Relaxed structures: amorphous W43Ti24Cu19Al14

A learned potential made each cell by melting and quenching, and DFT then relaxed it at 0 K.

A cell of the glass, with its volume free (Al14Cu18Ti23W42), relaxed in r2SCAN:
97
Lattice="11.4417 0 0 0 11.4417 0 0 0 11.4417" pbc="T T T"
Ti 5.795 3.701 0.129
W 5.652 0.645 0.187
Al 2.938 0.411 0.282
Cu 7.439 6.178 0.47
Al 4.977 6.387 0.562
W 8.702 8.652 0.592
Ti 10.884 11.387 0.629
W 4.229 9.556 0.861
W 10.279 5.95 0.982
W 10.646 2.902 1.069
Al 8.023 1.853 1.158
Cu 3.481 2.523 1.16
W 1.279 4.217 1.626
W 2.649 7.475 1.741
Cu 6.395 7.978 1.77
Ti 11.139 8.515 1.826
Ti 6.653 10.502 1.936
Cu 8.726 4.045 2.266
Al 1.92 10.094 2.296
Cu 9.255 10.458 2.274
Ti 1.141 1.423 2.352
W 6.33 4.758 2.443
Al 5.631 2.211 2.516
W 4.157 0.096 2.615
W 3.691 5.072 2.678
Ti 8.744 6.707 2.913
W 0.804 6.294 3.123
W 9.919 1.678 3.331
Ti 4.067 8.832 3.51
Al 3.148 2.401 3.637
Ti 10.727 4.209 3.798
Cu 7.211 8.958 3.848
Ti 11.317 10.885 3.875
Cu 7.545 2.479 4.039
Ti 5.982 6.586 3.963
Al 8.177 11.315 4.186
W 1.292 8.591 4.396
Al 9.664 8.952 4.435
W 1.912 4.36 4.69
W 2.597 11.263 4.661
W 8.034 4.883 4.757
Al 5.467 10.572 4.847
Ti 5.122 3.922 4.927
W 3.519 6.655 4.924
Cu 4.756 1.388 5.038
W 0.555 1.867 5.074
Cu 10.484 6.68 5.098
Cu 8.079 7.383 5.519
Cu 5.603 8.232 5.833
Cu 9.657 2.738 5.895
Ti 6.943 1.085 6.198
W 9.936 11.398 6.2
W 3.192 9.219 6.268
Ti 7.623 9.902 6.425
W 2.668 2.066 6.54
W 1.364 6.975 6.457
W 6.118 5.7 6.621
Ti 1.045 10.785 6.651
W 3.342 4.707 6.835
Ti 0.434 4.29 6.857
W 7.514 3.447 7.003
Ti 9.213 5.586 7.036
Ti 10.371 8.678 7.139
Cu 4.326 11.435 7.145
W 5.114 2.73 7.478
Al 4.017 7.163 7.701
W 0.004 1.907 7.886
Al 7.548 7.592 7.894
Cu 5.567 9.186 8.06
W 8.741 1.058 8.173
Cu 9.574 3.648 8.638
Al 11.202 6.587 8.578
W 1.627 8.62 8.642
W 6.346 0.119 8.821
Cu 2.195 3.294 8.838
W 2.152 0.478 8.931
Al 2.095 5.798 8.889
W 8.657 9.769 8.974
W 7.215 5.046 9.065
W 11.123 11.083 9.109
W 4.655 4.838 9.294
Cu 5.844 7.102 9.56
W 7.23 2.36 9.834
W 4.088 10.404 9.804
Ti 4.239 1.974 9.871
W 9.024 6.808 9.942
Ti 0.011 4.308 10.206
Cu 9.909 1.852 10.313
W 3.438 7.727 10.302
W 10.723 8.747 10.285
Ti 6.466 9.231 10.68
W 1.041 1.938 10.878
W 8.375 11.174 11
Al 8.696 4.194 11.123
Ti 1.597 9.667 11.098
Ti 2.939 4.625 11.174
Ti 1.023 6.753 11.238

A cell of the glass, with its volume free (Al14Cu20Ti25W44), relaxed in r2SCAN:
103
Lattice="11.6862 0 0 0 11.6862 0 0 0 11.6862" pbc="T T T"
Al 5.711 3.45 0.24
Ti 1.016 4.009 0.169
W 0.123 6.771 0.234
W 2.592 6.295 0.55
Ti 7.839 5.488 0.842
W 4.928 10.874 0.791
Ti 5.101 6.006 0.934
Cu 1.898 8.904 0.997
W 8.052 2.674 1.334
W 6.882 8.452 1.32
Cu 11.218 8.657 1.617
W 10.531 4.105 1.838
Al 9.393 9.96 1.838
W 7.443 11.504 1.815
W 3.56 3.45 1.938
Cu 4.155 8.373 1.867
W 0.266 10.973 1.926
Ti 10.097 1.15 2.008
W 0.954 2.092 2
W 5.494 1.52 2.106
Ti 2.951 0.396 2.415
W 9.477 7.096 2.466
Cu 0.854 7.18 2.703
W 6.109 4.078 2.81
W 1.377 4.662 2.765
Cu 7.03 6.545 3.1
Al 3.175 6.642 3.436
W 4.965 10.336 3.422
W 8.686 4.667 3.472
Ti 2.131 9.508 3.483
Ti 7.696 9.123 3.804
Cu 5.253 7.689 3.933
W 8.03 2.249 3.972
W 0.536 0.256 4.244
W 11.17 2.926 4.199
Cu 11.085 5.608 4.177
Ti 10.874 9.221 4.226
W 9.528 11.581 4.214
Al 2.274 2.363 4.279
W 6.894 11.676 4.392
Al 4.165 4.418 4.568
Ti 5.014 1.869 4.729
W 9.093 7.05 5.032
W 1.197 7.375 5.176
W 3.218 11.468 5.249
W 1.743 4.853 5.418
Ti 6.765 5.068 5.497
Ti 3.84 8.784 5.701
W 9.486 4.066 5.964
Al 6.575 7.906 6.015
W 1.325 9.843 6.068
Ti 9.858 1.555 6.432
W 4.024 6.338 6.414
Ti 8.398 10.038 6.37
W 5.746 10.631 6.373
Cu 10.799 11.002 6.54
Cu 2.835 2.611 6.576
Ti 7.036 1.645 6.729
Al 1.182 0.751 6.887
Cu 0.296 3.097 6.945
W 10.707 8.418 6.885
Ti 11.496 5.745 7.001
Al 4.387 0.941 7.402
Ti 4.877 4.046 7.444
Ti 8.863 6.39 7.408
W 1.704 7.48 7.677
W 7.712 3.975 7.838
Cu 2.397 4.627 7.956
Al 6.244 6.28 8.053
W 3.262 9.715 8.372
Ti 5.743 9.023 8.486
W 0.622 10.083 8.596
Cu 7.174 11.369 8.655
Ti 10.353 4.026 8.821
Cu 8.181 8.234 8.812
Cu 8.684 1.512 8.903
Ti 11.102 0.896 9.035
Ti 9.625 10.186 8.992
Cu 2.234 0.476 9.142
Cu 3.701 2.396 9.083
Cu 6.082 2.195 9.154
W 10.928 7.43 9.322
Al 1.302 2.819 9.402
Ti 3.895 6.603 9.351
Al 1.172 5.595 9.717
Cu 8.389 5.84 9.772
W 4.776 11.403 9.769
Cu 5.979 4.825 9.988
W 1.782 8.178 10.206
Ti 8.123 3.35 10.474
W 3.447 4.277 10.728
W 6.528 7.347 10.679
Al 7.071 10.057 10.842
W 4.417 8.717 11.012
W 11.464 9.855 11.031
Al 2.527 10.669 11.093
W 10.525 2.484 11.168
Cu 10.135 5.159 11.167
Ti 9.329 0.109 11.278
Al 6.608 1.038 11.261
W 0.733 0.868 11.416
Ti 9.18 8.074 11.38
W 3.428 1.636 11.592

A cell of the glass, with its volume free (Al14Cu18Ti23W42), relaxed in r2SCAN:
97
Lattice="11.4597 0 0 0 11.4597 0 0 0 11.4597" pbc="T T T"
Ti 11.136 3.911 0.141
Ti 8.43 2.86 0.205
W 10.497 11.208 0.181
Ti 4.647 10.003 0.325
Cu 6.83 5.02 0.486
W 9.635 8.504 0.626
Ti 7.536 10.13 0.908
Al 5.782 7.58 0.952
W 3.511 1.035 1.095
Al 9.045 5.732 1.537
W 1.485 5.962 1.543
Al 5.672 3.001 1.604
Al 0.831 8.845 1.72
W 1.658 3.219 1.881
Al 8.217 1.01 2.143
W 10.596 2.035 2.13
Al 3.819 4.795 2.257
W 3.553 7.474 2.277
W 0.973 0.247 2.422
Al 5.58 0.156 2.401
Cu 8.032 3.699 2.562
W 9.96 10.211 2.631
W 8.015 8.056 2.719
W 3.189 10.32 2.742
Cu 10.981 4.597 2.933
Ti 6.364 5.889 2.956
W 5.533 9.046 3.033
W 10.717 7.266 3.094
Ti 3.415 1.931 3.53
Cu 6.444 1.858 3.923
Ti 7.607 10.654 3.979
Al 1.699 7.401 4.078
Cu 4.862 3.922 4.245
W 0.623 2.335 4.281
Ti 2.06 4.645 4.298
W 8.938 5.88 4.36
W 4.329 6.512 4.545
W 9.485 3.033 4.587
Ti 0.279 9.53 4.558
Ti 10.066 0.35 4.845
Al 7.13 3.965 4.905
W 2.201 11.416 4.921
W 9.183 8.702 5.08
W 6.486 8.233 5.238
Ti 5.273 11.131 5.211
Ti 3.616 8.994 5.292
Cu 11.238 4.742 5.45
Cu 4.831 2.031 5.882
Cu 6.502 5.823 6.101
Al 11.081 7.027 6.121
W 7.86 1.678 6.194
W 2.255 2.494 6.233
Cu 2.353 6.817 6.338
Cu 3.986 4.62 6.409
W 0.345 0.255 6.702
W 7.8 10.376 6.722
W 10.724 2.639 6.91
Ti 8.832 5.006 6.922
Ti 1.51 9.244 7.055
Al 4.803 7.017 7.173
W 3.288 11.412 7.315
W 6.276 3.502 7.447
Al 10.338 9.436 7.448
W 1.578 4.779 7.55
W 5.319 9.64 7.564
W 7.431 7.861 7.788
W 9.431 0.558 7.995
Cu 4.076 2.276 8.168
Ti 6.219 0.71 8.251
W 0.824 7.065 8.669
W 8.353 2.943 8.81
W 10.683 4.634 8.798
Ti 1.457 2.567 8.869
Cu 4.047 4.508 8.868
Cu 3.246 6.721 8.906
W 6.747 5.552 9.02
W 9.647 7.187 9.108
W 3.087 9.488 9.171
Ti 0.754 11.364 9.153
Al 5.265 7.863 9.693
Ti 8.837 9.739 9.651
Al 3.574 0.675 9.928
Cu 10.504 1.981 9.89
Cu 6.412 10.042 9.862
Ti 5.923 3.133 10.145
W 0.098 9.055 10.18
Cu 8.317 0.669 10.341
W 1.772 5.026 10.329
Cu 8.888 5.063 10.556
Ti 7.672 7.336 10.788
Cu 3.434 3.107 10.959
Ti 4.436 5.638 11.181
W 11.136 6.572 11.244
Ti 2.447 7.735 11.152
Ti 6.086 0.881 11.315
W 1.145 1.578 11.359
W 1.923 10.522 11.433

A cell of the glass, with its volume free (Al14Cu20Ti25W44), relaxed in r2SCAN:
103
Lattice="11.6845 0 0 0 11.6845 0 0 0 11.6845" pbc="T T T"
Ti 3.619 1.978 0.117
Al 11.393 4.032 0.118
W 6.283 5.896 0.084
Cu 9.745 9.222 0.09
Ti 1.014 8.396 0.489
Cu 6.729 0.504 0.626
Ti 10.403 6.659 0.69
Al 8.448 1.948 0.806
W 5.973 3.038 1.012
Ti 8.704 4.554 1.005
Cu 1.184 5.684 1.183
W 7.816 7.833 1.268
W 3.838 4.774 1.509
W 0.007 10.702 1.488
W 3.416 9.539 1.792
Cu 6.321 9.985 1.795
Ti 2.269 0.475 1.925
Ti 10.828 1.78 1.886
W 1.634 3.094 1.955
Ti 8.685 11.055 2.203
Ti 5.298 7.437 2.333
Al 5.076 0.342 2.386
Al 11.003 4.581 2.604
Ti 10.262 8.645 2.58
W 6.526 4.931 2.703
W 2.602 7.198 2.651
W 4.342 2.795 3.08
Ti 8.94 6.298 3.14
W 7.22 2.09 3.236
Cu 0.158 6.844 3.227
W 1.188 9.351 3.493
W 7.846 8.933 3.771
Al 0.478 0.291 3.918
Cu 1.62 4.837 3.982
Cu 5.429 10.004 3.966
Ti 4.149 5.441 4.121
Al 9.545 1.191 4.216
W 3.165 11.309 4.247
W 8.913 3.843 4.278
W 2.293 2.123 4.559
W 11.467 2.887 4.57
Al 10.182 10.322 4.602
W 3.741 8.295 4.744
Al 6.359 6.81 4.76
W 7.528 11.338 4.848
W 5.277 1.157 5.128
W 6.264 3.995 5.226
W 10.926 5.422 5.22
Cu 8.613 7.165 5.505
W 11.099 8.047 5.645
W 1.816 6.771 5.823
W 1.711 9.786 6.006
Ti 7.866 2.127 6.133
W 3.852 3.591 6.073
Cu 4.578 6.324 6.441
Cu 8.696 9.511 6.369
Al 1.304 3.942 6.526
Ti 4.628 10.535 6.487
Ti 0.635 1.095 6.639
Al 9.474 0.208 6.837
Cu 3.165 0.922 6.837
Al 8.612 5.07 6.78
W 10.416 2.992 7.186
Ti 6.766 8.052 7.392
W 11.204 10.003 7.398
W 3.635 8.371 7.527
W 6.877 11.309 7.488
W 5.672 1.998 7.575
Al 5.394 4.643 7.84
W 11.441 5.731 7.766
W 9.547 7.452 7.86
Cu 7.986 3.332 8.379
Ti 2.634 5.59 8.369
Ti 0.997 8.014 8.365
W 2.163 10.487 8.389
Ti 3.322 2.879 8.644
Ti 11.039 0.61 8.931
Ti 9.035 9.967 8.967
Al 4.301 0.275 9.131
W 0.43 3.459 9.155
W 7.338 5.679 9.168
W 5.569 9.634 9.185
W 8.119 0.91 9.281
Cu 1.865 1.107 9.267
Ti 5.053 6.904 9.367
Ti 9.782 5.176 9.814
Cu 2.994 8.56 10.017
Cu 10.675 7.858 10.075
W 7.786 7.829 10.22
Cu 5.805 1.739 10.3
Cu 0.032 10.124 10.26
W 9.893 2.493 10.383
W 4.793 4.263 10.393
Cu 0.71 6.13 10.366
Cu 7.461 3.566 10.68
W 2.28 4.216 10.994
Ti 2.376 10.784 11.119
Al 7.455 10.279 11.178
Ti 9.907 0.007 11.364
Ti 0.758 1.538 11.402
W 3.422 6.729 11.623
W 5.323 8.561 11.613
Cu 4.794 11.112 11.565

A cell of the glass, with its volume free (Al14Cu18Ti23W42), relaxed in r2SCAN:
97
Lattice="11.4296 0 0 0 11.4296 0 0 0 11.4296" pbc="T T T"
Al 8.925 6.546 0.095
W 5.038 3.212 0.161
Cu 6.908 5.006 0.219
W 3.619 5.385 0.443
Ti 7.439 11.377 0.372
Ti 1.68 7.543 0.525
Al 7.887 2.653 0.682
Ti 10.658 3.409 0.878
W 9.985 0.691 1.374
Cu 4.037 7.765 1.386
W 1.77 0.843 1.594
W 0.369 9.867 1.679
W 3.282 10.166 1.699
Ti 5.149 0.8 1.795
Ti 6.088 9.549 1.933
W 9.087 9.488 2.046
W 1.378 5.104 2.102
Ti 10.75 6.988 2.09
W 7.43 7.377 2.235
Ti 3.509 3.269 2.358
Ti 8.304 4.981 2.358
W 5.418 5.645 2.475
Al 6.302 3.153 2.619
W 0.592 2.495 3.05
Al 1.986 8.129 3.066
W 8.946 2.371 3.239
Ti 7.583 11.4 3.343
W 10.503 4.507 3.561
Cu 4.374 8.201 3.635
W 10.46 0.192 3.878
Ti 3.284 1.393 3.94
W 3.211 5.883 3.902
Al 1.742 10.67 3.951
W 11.176 8.993 4.137
W 4.703 10.628 4.285
Ti 9.198 7.138 4.383
Al 0.57 6.485 4.466
W 6.768 8.863 4.508
Cu 6.974 6.04 4.648
W 6.042 1.649 4.656
W 5.042 4.104 4.823
Ti 1.859 3.881 4.981
W 8.134 3.794 5.26
W 9.023 9.879 5.301
Cu 10.622 2.598 5.448
Al 1.122 1.306 5.632
Ti 4.892 6.863 5.723
W 8.598 1.156 5.919
Ti 2.174 8.462 5.889
Al 10.586 4.89 6.122
Cu 0.125 10.614 6.236
W 2.952 10.934 6.292
W 6.492 11.103 6.394
W 3.62 1.93 6.539
Al 10.814 7.912 6.669
Ti 1.523 5.968 6.904
Cu 8.754 6.109 6.912
Cu 4.831 9.165 6.861
W 3.8 4.583 7.032
Ti 7.426 8.214 7.008
W 6.225 2.402 7.146
Al 6.56 5.023 7.064
Ti 1.084 3.33 7.497
Cu 9.131 10.502 7.685
W 8.996 3.463 7.845
Cu 10.567 1.172 8.029
Al 3.524 7.218 7.99
Al 4.55 0.012 8.407
Ti 1.834 0.769 8.522
Cu 10.68 5.589 8.481
Cu 7.955 1.046 8.559
Cu 2.923 9.554 8.568
W 0.092 9.884 8.661
Cu 5.65 8.007 8.954
W 9.402 8.105 8.952
W 6.926 10.215 8.971
Al 4.002 2.753 9.089
W 1.039 7.555 9.129
W 7.615 6.161 9.239
W 5.094 5.408 9.343
Ti 2.255 5.182 9.421
W 6.912 3.387 9.54
W 11.365 3.291 9.72
Cu 5.928 1.071 10.126
Cu 9.271 1.901 10.345
Cu 3.523 7.723 10.302
Ti 9.639 10.715 10.391
Cu 9.118 4.406 10.467
W 0.385 0.883 10.744
W 1.683 10.015 10.762
W 4.915 9.943 10.921
Ti 3.502 0.817 11.021
W 0.079 5.695 11.008
W 7.796 8.883 10.963
Al 10.763 8.439 11.141
Ti 2.002 3.17 11.36
Ti 5.865 7.195 11.359

A cell of the glass, with its volume free (Al14Cu20Ti25W44), relaxed in r2SCAN:
103
Lattice="11.6762 0 0 0 11.6762 0 0 0 11.6762" pbc="T T T"
W 2.244 9.017 0.292
Al 4.216 10.983 0.379
W 1.265 2.655 0.589
Ti 8.299 5.295 0.552
W 11.123 10.093 0.618
Cu 5.191 1.897 0.729
W 10.277 3.128 0.79
W 6.656 9.803 0.944
W 3.685 3.924 1.016
Al 7.528 2.572 1.213
Ti 1.384 5.204 1.325
Cu 3.098 1.037 1.596
Al 4.337 6.473 1.584
W 9.028 8.448 1.63
Ti 8.723 11.481 1.592
Al 11.474 0.741 1.695
Cu 6.508 7.26 1.65
W 10.465 5.784 1.763
W 0.097 8.072 2.012
Ti 1.793 10.428 2.497
W 4.654 9.295 2.608
W 5.947 0.12 2.709
Al 6.035 4.727 2.756
Al 2.532 7.672 2.855
Cu 9.662 1.715 2.988
W 11.483 3.541 2.993
Cu 8.778 4.084 2.972
Cu 2.275 2.629 3.08
Cu 4.734 2.574 3.225
W 3.305 4.902 3.48
W 7.385 9.211 3.457
Ti 10.507 10.309 3.451
Ti 8.02 6.564 3.557
Al 0.614 6.051 3.729
W 3.634 0.012 4.009
W 5.027 7.043 4.073
W 8.171 0.063 4.223
Ti 0.607 1.21 4.249
W 7.252 2.527 4.205
W 10.172 7.696 4.203
Ti 0.814 8.58 4.691
Cu 10.228 5.118 4.825
W 3.437 9.072 5.115
Cu 2.515 6.546 5.238
Ti 0.998 3.898 5.304
Ti 9.825 2.513 5.39
W 5.769 10.157 5.391
W 5.506 1.177 5.466
Al 3.095 2.291 5.453
Ti 7.735 4.824 5.518
Ti 5.093 4.272 5.629
Cu 1.143 10.832 5.57
Ti 8.636 9.403 5.805
Al 10.493 11.55 6.008
Ti 6.418 7.48 6.252
Ti 0.288 6.401 6.411
W 7.819 0.305 6.674
Al 9.223 6.706 6.702
Ti 3.264 11.411 6.721
W 0.671 1.838 6.856
W 10.935 8.927 6.921
Ti 3.853 6.594 7.235
Ti 7.41 2.85 7.32
W 1.804 8.844 7.407
Ti 2.509 3.824 7.678
Ti 10.433 4.232 7.75
Cu 6.983 9.673 7.653
W 6.325 5.15 7.84
W 4.464 9.09 7.771
Cu 5.501 11.556 7.834
W 4.821 2.436 7.895
W 9.915 1.6 8.083
W 0.594 11.358 8.339
W 9.535 10.734 8.41
Cu 2.61 1.227 8.666
Cu 1.624 5.94 8.687
W 11.024 6.882 8.785
Ti 8.717 8.309 8.784
Cu 5.991 7.415 9.048
Al 7.556 0.788 9.336
W 4.204 4.9 9.374
W 8.409 5.745 9.43
W 3.091 10.435 9.541
Ti 0.37 2.441 9.585
Al 2.759 7.805 9.606
W 11.674 9.351 9.823
Cu 4.917 0.696 10.002
W 6.156 10.062 10.019
W 6.042 3.117 10.11
Ti 8.835 3.219 10.101
Al 3.355 2.418 10.539
Cu 1.872 4.385 10.472
W 10.948 4.816 10.674
Ti 10.347 0.621 10.778
W 8.773 10.041 10.91
Ti 5.872 5.533 11.125
Cu 0.871 6.952 11.079
Al 7.426 7.721 11.075
W 1.462 0.055 11.16
W 10.06 7.413 11.161
Cu 3.153 6.224 11.313
W 4.761 8.374 11.321
Cu 6.926 0.519 11.594
